Relaxed structures: amorphous Al71Hf29 oxynitride with 11% N

A learned potential made each cell by melting and quenching, and DFT then relaxed it at 0 K.

A cell of the glass, with its volume free (Al29Hf12N7O57), relaxed in r2SCAN+rVV10:
105
Lattice="10.6073 0 0 0 10.6073 0 0 0 10.6073" pbc="T T T"
O 8.235 9.691 0.132
Al 7.627 2.919 0.174
N 2.016 0.857 0.269
O 10.448 3.487 0.35
Al 9.483 8.484 0.307
O 5.437 5.651 0.579
Al 1.31 9.67 0.721
Al 7.193 5.814 0.812
O 4.885 8.461 0.801
Hf 6.255 9.947 0.831
O 8.477 7.028 0.949
O 8.264 4.325 1.124
O 3.618 3.142 1.202
O 4.789 0.683 1.311
O 7.291 1.535 1.268
Al 5.271 2.385 1.298
Al 1.573 5.669 1.26
O 10.486 5.857 1.609
O 2.959 6.595 1.736
O 0.051 8.742 1.672
Al 3.102 0.621 1.812
O 1.498 3.989 1.999
Al 4.622 6.005 2.071
Al 10.121 3.929 2.16
N 2.385 9.62 2.363
O 7.005 9.257 2.459
O 7.094 6.117 2.75
Al 9.01 6.433 2.685
O 9.407 2.389 2.82
O 6.013 2.928 2.799
Al 3.25 8.094 2.81
Al 3 3.539 2.923
Al 7.603 2.148 2.987
O 4.447 4.701 3.228
O 3.182 1.722 3.269
O 4.728 7.258 3.361
O 9.524 4.951 3.633
O 9.342 7.884 3.609
Hf 0.625 8.876 3.655
Hf 8.099 9.493 4.014
O 10.031 10.485 4.05
O 7.456 0.852 4.218
Al 6.291 6.848 4.161
O 2.201 7.588 4.219
Al 10.034 1.638 4.28
Al 5.907 3.956 4.271
O 1.003 2.318 4.418
O 2.408 4.5 4.358
O 7.655 3.368 4.547
Al 2.372 1.239 4.765
O 6.736 8.308 4.914
Hf 3.791 5.837 5.217
O 1.869 10.251 5.199
Al 8.978 4.413 5.291
N 5.867 5.51 5.351
O 5.304 2.811 5.542
Al 1.652 3.623 5.635
O 0.194 8.457 5.686
N 9.535 1.657 6.038
Hf 7.044 1.839 6.099
O 0.088 4.27 6.103
O 8.466 9.517 6.132
O 2.721 2.26 6.157
O 8.849 5.947 6.317
N 3.888 7.508 6.303
Hf 2.118 8.436 6.327
Hf 10.194 10.313 6.507
Al 6.917 8.849 6.586
O 6.054 10.383 6.694
O 2.884 4.741 6.855
O 8.047 3.561 6.983
Al 10.468 5.814 7.114
Hf 4.219 2.908 7.419
Hf 7.12 5.563 7.49
N 1.292 6.904 7.695
N 6.609 7.49 7.716
O 5.916 1.925 7.8
Al 4.827 7.596 7.814
Hf 9.719 2.609 7.902
O 1.404 9.79 7.862
O 5.448 4.588 8.076
Al 5.224 0.197 8.237
O 9.365 0.344 8.194
O 3.624 1.068 8.369
O 10.112 4.644 8.448
Al 2.491 5.598 8.527
O 1.036 2.162 8.688
O 4.397 9.124 8.682
Al 1.974 0.62 8.939
Al 0.83 8.275 9.026
O 3.95 6.581 9.122
O 3.351 3.869 9.246
O 6.458 0.1 9.501
Al 8.238 0.355 9.519
O 8.482 2.162 9.498
O 7.678 5.411 9.576
O 10.063 7.283 9.636
Al 4.962 4.585 9.778
O 0.073 9.621 10.005
O 1.557 5.316 10.146
Al 3.84 8.15 10.075
Hf 9.678 5.386 10.241
O 2.151 8.39 10.277
O 5.913 3.226 10.474
Hf 1.814 2.995 10.568

A cell of the glass, with its volume free (Al27Hf11N7O52), relaxed in r2SCAN+rVV10:
97
Lattice="10.3367 0 0 0 10.3367 0 0 0 10.3367" pbc="T T T"
O 6.921 6.256 0.038
O 5.535 3.492 0.074
Al 8.483 5.554 0.299
Al 3.011 6.663 0.286
O 4.065 1.318 0.503
Al 5.729 1.839 0.784
Hf 8.386 0.406 0.888
O 4.705 6.366 0.866
Hf 0.259 7.973 0.866
O 2.197 3.014 1.052
Al 5.978 4.979 1.299
O 7.725 4.388 1.431
O 2.141 0.138 1.508
O 9.441 6.391 1.506
Hf 6.29 8.075 1.604
Al 1.688 4.617 1.719
O 1.949 6.718 1.848
N 8.093 8.93 1.799
Al 2.921 1.721 1.965
O 6.634 1.201 2.17
O 9.706 1.211 2.202
O 0.101 4.137 2.451
Al 0.767 0.18 2.597
O 6.821 6.499 2.761
N 0.336 8.759 2.808
O 5.181 9.143 2.87
O 5.498 4.419 2.955
O 2.837 4.368 3.091
Hf 8.637 5.059 3.127
Al 5.479 0.515 3.347
N 4.155 1.782 3.317
Al 1.81 7.702 3.346
O 1.573 1.626 3.357
Al 8.903 8.33 3.372
Al 10.189 2.585 3.489
O 8.521 3.166 3.905
Al 4.478 3.502 4.134
Al 5.876 5.789 4.159
O 9.281 6.747 4.201
O 2.788 8.911 4.169
O 1.636 6.371 4.541
Al 2.893 1.464 4.606
Al 2.036 4.604 4.59
O 8.014 9.02 4.778
O 10.073 1.318 4.888
O 0.508 3.787 4.919
Al 4.407 8.708 4.863
O 7.322 5.137 4.972
O 5.61 7.387 5.046
O 5.153 0.012 5.08
O 4.426 5.123 5.142
O 5.705 2.671 5.411
O 2.815 3.086 5.407
Al 0.191 6.934 5.429
O 0.37 8.702 5.495
Hf 7.644 3.285 5.726
Hf 9.179 10.262 5.929
O 2.207 0.615 5.962
Al 1.995 9.165 6.066
O 7.615 1.192 6.175
Al 5.845 1.021 6.4
Hf 0.863 2.38 6.37
N 3.515 8.108 6.53
Hf 6.988 8.081 6.524
O 0.472 6.138 6.908
Hf 4.384 6.205 6.889
O 9.364 3.234 6.966
O 8.766 8.63 7.345
O 6.178 9.668 7.341
O 10.257 0.782 7.45
N 6.168 6.644 7.656
O 1.369 8.854 7.826
O 7.084 3.548 7.876
O 5.202 1.572 8.014
O 1.378 3.492 8.052
O 4.135 4.251 8.19
Al 2.998 8.399 8.351
Al 5.536 3.248 8.53
Al 10.083 8.578 8.49
Al 8.627 3.111 8.567
Hf 0.526 5.31 8.637
O 3.81 6.88 8.898
O 3.865 9.8 8.941
Al 5.596 10.198 8.945
Al 0.165 0.873 9.188
O 1.861 1.281 9.374
O 9.18 4.568 9.385
Al 5.624 6.965 9.396
O 10.026 7.045 9.387
Hf 2.763 3.243 9.474
O 9.159 1.895 9.697
O 6.691 0.816 10.022
O 5.884 8.637 9.991
N 9.946 9.669 10.036
N 1.978 5.152 10.139
Al 2.824 0.007 10.236
O 2.24 8.329 10.244

A cell of the glass, with its volume free (Al28Hf11N6O55), relaxed in r2SCAN+rVV10:
100
Lattice="10.4224 0 0 0 10.4224 0 0 0 10.4224" pbc="T T T"
O 2.766 8.031 0.106
O 7.598 0.416 0.209
O 4.986 0.924 0.391
O 5.484 7.205 0.398
N 3.752 3.375 0.552
Al 9.599 8.186 0.616
N 10.332 9.863 0.576
O 1.19 1.791 0.729
Al 2.935 5.058 0.756
O 7.874 7.864 0.784
Hf 9.282 1.318 0.912
Al 6.795 9.328 0.858
Hf 7.039 5.956 0.982
O 1.267 4.795 1.216
Al 9.877 5.171 1.2
Al 4.089 7.824 1.224
Hf 5.708 2.513 1.437
O 10.366 6.942 1.59
O 2.846 0.261 1.732
O 9.826 3.34 1.716
Al 1.182 3.116 1.844
O 5.805 4.515 1.861
Al 1.12 10.303 1.894
O 5.174 9.153 2.024
N 3.346 6.302 2.179
N 7.604 2.151 2.391
O 8.512 5.309 2.484
O 7.669 9.647 2.526
O 10.264 0.818 2.784
Hf 1.438 6.927 2.915
Al 4.164 10.413 2.895
Al 4.801 5.479 2.973
O 5.99 6.734 3.027
O 1.415 8.923 2.99
O 4.582 1.763 3.069
Al 8.633 3.515 3.137
O 2.075 3.274 3.419
Al 7.541 0.707 3.461
Hf 6.587 8.441 3.792
O 0.269 5.48 3.88
Al 3.638 2.785 4.152
O 10.058 2.929 4.258
O 3.733 9.408 4.324
O 6.2 0.072 4.442
O 4.418 4.418 4.357
Al 8.979 5.869 4.404
Al 10.125 1.2 4.519
O 8.173 7.433 4.469
Al 0.922 4.014 4.624
O 8.076 4.311 4.651
Al 1.951 9.242 4.776
O 1.45 7.491 4.916
O 8.455 0.851 4.998
O 1.05 0.321 5.132
O 3.323 2.017 5.685
O 6.218 8.204 5.78
Al 4.697 5.283 5.929
O 3.736 6.713 5.863
Al 6.857 0.816 6.016
O 6.208 2.538 5.991
O 1.64 4.653 6.111
O 6.397 5.557 6.121
Al 7.284 3.994 6.169
Al 1.999 6.478 6.244
O 9.161 6.193 6.299
Al 7.49 7.015 6.292
Hf 4.422 8.848 6.45
O 2.535 9.397 6.547
Al 4.605 2.304 6.822
O 0.125 2.372 6.842
O 5.367 0.185 7.007
Hf 1.604 0.72 7.204
O 4.391 4.107 7.191
O 7.676 1.029 7.624
Al 1.135 3.639 7.614
O 8.109 3.956 7.669
O 1.672 7.05 7.823
Al 9.365 1.487 7.93
N 10.34 10.408 7.918
O 7.538 7.272 8.05
O 4.486 7.731 8.168
O 2.175 2.444 8.403
Hf 9.505 6.228 8.359
O 4.652 2.004 8.573
O 0.344 4.777 8.582
Al 2.947 7.211 8.995
Hf 6.234 0.713 9.071
Al 6.038 7.421 9.058
O 2.267 10.305 9.098
Hf 4.777 4.1 9.206
Al 0.597 9.49 9.296
Al 8.11 3.741 9.374
O 6.169 5.488 9.407
O 10.167 7.844 9.386
O 9.204 2.314 9.535
O 3.336 5.554 9.536
O 6.154 9.202 9.538
O 6.567 2.963 9.972
Hf 3.01 1.443 10.205
N 8.678 5.29 10.221

A cell of the glass, with its volume free (Al27Hf12N7O54), relaxed in r2SCAN+rVV10:
100
Lattice="10.6477 0 0 0 10.6477 0 0 0 10.6477" pbc="T T T"
Al 2.034 5.989 0.036
Al 6.121 6.28 0.019
O 5.216 7.736 0.068
Al 1.91 8.724 0.238
Hf 7.332 0.628 0.319
Hf 4.023 0.894 0.298
O 9.438 0.91 0.287
Hf 6.76 3.598 0.332
O 2.25 2.031 0.582
O 5.613 10.196 0.629
O 7.518 7.055 0.854
O 8.491 4.524 0.967
Al 10.422 4.588 1.106
O 1.879 4.697 1.303
Al 6.35 8.613 1.278
O 1.136 10.108 1.282
O 5.649 5.159 1.386
O 2.152 7.398 1.432
O 7.778 9.737 1.632
O 7.14 2.156 1.777
Al 8.237 5.919 2.094
O 4.013 1.509 2.26
Hf 2.184 3.015 2.304
O 0.162 3.149 2.406
O 9.908 5.763 2.684
O 5.93 7.913 2.842
Al 5.512 6.139 2.919
Al 0.669 10.456 2.936
Al 8.217 10.263 3.242
Hf 2.417 7.699 3.327
O 3.446 9.348 3.254
Al 3.582 0.386 3.549
N 9.747 0.493 3.45
Al 6.895 2.236 3.499
O 1.839 1.02 3.6
Al 9.826 2.303 3.647
N 7.21 5.881 3.654
O 3.923 6.174 3.732
O 0.79 8.917 3.814
O 6.841 0.514 4.015
O 8.319 3.069 4.077
O 5.805 3.373 4.245
O 1.445 6.043 4.263
O 8.375 8.841 4.251
N 2.87 3.383 4.353
Al 10.338 5.872 4.435
Al 7.12 7.593 4.426
Al 2.862 5.164 4.807
Al 10.078 9.055 5.04
Al 1.758 2.068 5.091
O 0.132 2.652 5.103
Al 4.456 2.749 5.134
N 4.285 0.883 5.153
Hf 7.392 4.598 5.388
O 10.096 7.348 5.388
O 5.736 8.28 5.437
Hf 5.964 10.262 5.681
N 9.456 4.926 5.919
O 7.634 6.854 6.195
O 5.677 5.372 6.331
O 2.88 5.388 6.533
O 10.458 9.85 6.523
O 1.748 1.199 6.611
Al 10.161 3.37 6.616
O 7.765 10.281 6.635
O 7.11 3.083 6.708
Al 9.379 6.638 6.836
O 4.212 3.015 6.875
Al 5.924 7.126 6.855
Hf 3.674 0.891 7.285
Al 0.217 0.623 7.371
O 5.68 0.69 7.405
O 3.668 9.594 7.493
N 9.563 1.93 7.627
O 0.957 3.694 7.616
Hf 7.532 1.521 7.751
Al 1.647 5.326 7.766
Hf 4.5 4.74 7.916
O 0.307 6.437 7.871
O 4.501 6.76 7.957
O 6.235 8.423 8.104
Al 7.832 9.126 8.051
O 8.946 7.745 8.327
Hf 4.204 8.424 9.009
O 3.383 1.696 9.086
O 0.632 0.895 9.164
O 7.803 10.454 9.196
N 2.736 4.808 9.257
Al 10.397 7.304 9.328
Hf 1.82 2.963 9.443
O 6.042 4.947 9.482
Al 9.687 2.114 9.572
O 7.908 2.484 9.66
O 2.474 7.451 9.668
O 0.274 8.852 9.999
O 10.645 3.405 10.29
O 3.197 9.799 10.313
O 5.632 1.99 10.398
Al 0.111 10.522 10.544
O 0.175 6.091 10.591

A cell of the glass, with its volume free (Al29Hf11N7O55), relaxed in r2SCAN+rVV10:
102
Lattice="10.524 0 0 0 10.524 0 0 0 10.524" pbc="T T T"
O 0.877 0.508 0.016
Al 5.213 1.124 0.228
O 5.323 9.761 0.595
Al 7.288 9.793 0.57
O 2.095 2.923 0.652
Hf 0.401 4.273 0.77
O 1.407 6.083 0.763
Al 8.747 6.984 0.823
Hf 0.587 9.243 0.841
O 9.062 9.626 0.847
N 6.969 1.161 0.92
O 8.998 5.27 1.023
O 9.32 2.829 1.14
Al 4.104 8.442 1.161
Al 5.247 5.201 1.263
O 5.076 6.921 1.519
O 7.438 7.917 1.472
O 4.546 1.824 1.7
O 2.369 8.747 1.685
O 10.154 7.587 1.861
Al 3.21 2.878 2.007
O 6.639 4.546 2.104
O 3.957 4.426 2.238
Al 1.087 6.565 2.583
O 0.194 10.335 2.599
Hf 8.32 3.841 2.671
Hf 6.174 1.003 2.877
N 0.471 4.743 2.861
O 4.507 8.912 2.928
Hf 9.063 9.101 3.036
O 7.07 9.764 2.958
Hf 6.168 7.78 3.103
O 2.812 6.62 3.167
O 2.41 2.051 3.32
Al 1.159 0.807 3.64
Al 2.778 8.508 3.602
N 7.588 2.075 3.829
Al 3.715 5.283 3.808
O 8.17 7.506 3.986
O 1.001 7.775 4.077
O 5.206 6.198 4.218
O 2.232 10.137 4.297
O 0.039 1.985 4.431
Hf 0.317 4.085 4.679
O 8.753 4.276 4.668
N 5.052 1.164 4.763
Al 8.997 1.268 4.774
Al 3.483 2.11 4.797
O 9.097 10.059 4.769
O 3.374 3.9 4.9
O 3.762 8.622 5.337
O 6.211 8.554 5.333
O 0.077 5.789 5.627
Al 6.644 1.85 5.714
Al 7.866 7.81 5.693
Al 5.144 10.015 5.73
Al 1.251 7.171 5.781
O 2.882 6.302 5.995
O 2.411 1.36 6.066
Al 7.74 4.678 6.114
O 7.027 6.281 6.148
Hf 4.947 6.977 6.053
Al 2.538 9.928 6.059
O 8.416 1.669 6.369
O 6.468 3.457 6.556
O 1.293 8.819 6.586
O 6.422 0.28 6.717
O 1.341 4.014 6.805
Al 3.03 4.966 7.204
N 8.629 8.425 7.234
O 3.972 10.054 7.219
Al 2.164 2.517 7.32
Al 0.004 5.157 7.443
O 8.794 4.794 7.504
O 4.789 5.463 7.477
Hf 8.188 0.026 7.693
O 0.595 6.803 7.669
O 3.617 3.32 7.831
Al 10.517 8.525 7.829
O 10.251 10.281 7.988
O 5.597 7.68 8.093
Hf 5.623 3.658 8.476
Al 7.406 7.899 8.528
O 1.311 1.989 8.691
O 2.716 5.889 8.76
Hf 4.905 9.573 8.951
Al 10.472 0.989 9.132
Al 4.374 6.466 9.081
O 8.823 1.446 9.182
O 5.612 1.868 9.181
N 7.034 9.581 9.219
N 0.037 4.877 9.347
Al 8.698 5.003 9.365
Al 1.179 6.448 9.492
O 7.455 3.765 9.622
O 8.159 6.725 9.62
O 0.511 8.18 9.625
O 3.636 0.553 9.918
O 3.905 8.026 9.896
O 5.096 5.082 10.015
Al 2.248 1.52 10.124
Al 8.025 2.277 10.499

A cell of the glass, with its volume free (Al29Hf12N7O57), relaxed in r2SCAN+rVV10:
105
Lattice="10.5632 0 0 0 10.5632 0 0 0 10.5632" pbc="T T T"
Hf 8.996 0.615 0.152
Hf 3.364 2.092 0.314
Al 0.169 5.44 0.331
Al 3.517 5.241 0.426
O 1.807 6.102 0.395
O 9.425 6.611 0.448
N 4.866 3.84 0.482
Al 1.421 9.834 0.531
O 7.178 0.066 0.804
O 6.831 7.016 0.84
Al 4.165 9.697 1.198
O 10.373 10.037 1.242
O 7.979 4.541 1.343
O 4.606 0.896 1.421
O 4.009 6.661 1.429
Al 6.239 4.171 1.542
Al 0.806 2.545 1.636
Al 2.327 7.222 1.743
O 0.085 4.284 1.755
Al 8.201 6.33 1.751
N 2.51 9.062 1.805
N 9.613 1.797 1.92
O 2.58 3.29 1.935
Al 6.266 1.024 1.956
O 6.828 2.643 2.287
Al 5.585 7.138 2.31
O 1.771 1.094 2.387
Al 8.597 3.226 2.427
O 5.296 9.052 2.599
Al 9.953 0.196 2.827
O 5.883 5.356 2.807
N 1.348 6.652 3.145
Al 0.187 5.299 3.259
O 9.078 5.888 3.271
O 7.288 7.599 3.33
Al 2.135 10.05 3.398
O 6.517 0.581 3.631
Hf 3.083 2.243 3.66
Al 6.957 9.37 3.701
O 8.681 9.875 3.72
O 3.686 0.311 3.925
O 4.441 7.129 3.941
O 4.878 3.019 4.06
O 0.546 10.309 4.107
O 8.449 3.167 4.236
Al 4.422 9.149 4.328
O 0.284 4.179 4.587
O 2.945 4.666 4.574
Hf 4.915 5.153 4.591
Al 8.303 6.737 4.641
Hf 6.637 2.344 4.717
O 2.697 8.86 4.739
Hf 2.445 6.889 4.763
O 1.948 2.289 5.266
O 9.604 7.751 5.336
O 5.926 9.184 5.255
O 6.518 4.338 5.441
Hf 9.737 9.78 5.574
Al 9.444 3.643 5.723
Al 1.671 4.164 5.791
O 7.038 6.939 5.93
N 9.533 1.303 6.017
O 9.022 5.422 6.058
O 4.188 6.268 6.245
Al 0.715 1.658 6.348
N 1.35 6.216 6.446
O 6.327 1.601 6.559
Al 10.165 6.707 6.681
Al 6.736 8.509 6.753
O 8.096 9.694 6.799
O 0.321 3.393 6.902
O 0.55 9.405 7.094
Hf 7.088 5.303 7.179
O 8.331 3.413 7.369
O 2.662 4.065 7.37
O 4.004 10.439 7.355
Hf 8.184 1.235 7.634
Hf 2.993 6.071 7.713
O 5.574 4.326 7.847
Al 5.189 1.003 7.866
O 1.559 1.277 7.85
O 9.53 7.374 8.208
Hf 2.33 9.885 8.223
O 3.282 8.024 8.402
N 6.498 7.864 8.508
O 6.583 0.29 8.729
Hf 1.355 3.125 8.7
Al 9.977 9.073 8.661
O 9.611 0.303 8.799
O 4.393 2.1 9.02
Al 8.752 3.896 9.106
O 7.897 5.407 9.076
Al 4.688 3.883 9.208
Al 4.836 7.639 9.28
O 4.254 5.938 9.436
O 10.436 4.371 9.48
Al 8.172 7.133 9.631
O 0.919 9.045 9.616
O 8.39 2.298 9.679
O 2.809 3.957 9.814
Al 6.721 9.435 9.796
O 8.49 8.983 9.905
O 2.832 0.07 10.22
O 5.071 8.99 10.429
O 1.21 2.106 10.506
